Relaxed structures from a DFT study of the gas-phase ligand exchange MoH2Cp2 + AlI3 → MoHCp2I + AlHI2

They can include metastable forms and fragments. Learned potentials proposed many of the starting structures.

The reactants' complex (1 Al, 10 C, 12 H, 3 I and 1 Mo atoms, singlet), relaxed in ωB97X-D3(BJ):
27
pbc="F F F"
Mo 0.101 -0.023 -0.144
C -0.524 -2.122 0.481
H -0.992 -2.346 1.438
C 0.884 -2.105 0.217
H 1.67 -2.329 0.935
C 1.04 -1.811 -1.168
H 1.985 -1.751 -1.704
C -0.259 -1.644 -1.752
H -0.474 -1.4 -2.791
C -1.217 -1.859 -0.738
H -2.299 -1.788 -0.836
C 0.707 2.044 0.603
H 0.428 2.428 1.583
C -0.015 2.264 -0.606
H -0.964 2.793 -0.678
C 0.679 1.624 -1.657
H 0.37 1.595 -2.7
C 1.86 1.03 -1.102
H 2.625 0.502 -1.665
C 1.882 1.284 0.301
H 2.662 1.006 1.007
H -1.526 0.451 -0.123
H 0.125 -0.075 1.518
Al -1.726 0.442 1.864
I -2.584 2.807 1.871
I -3.746 -1.049 1.706
I -0.693 0.031 4.137
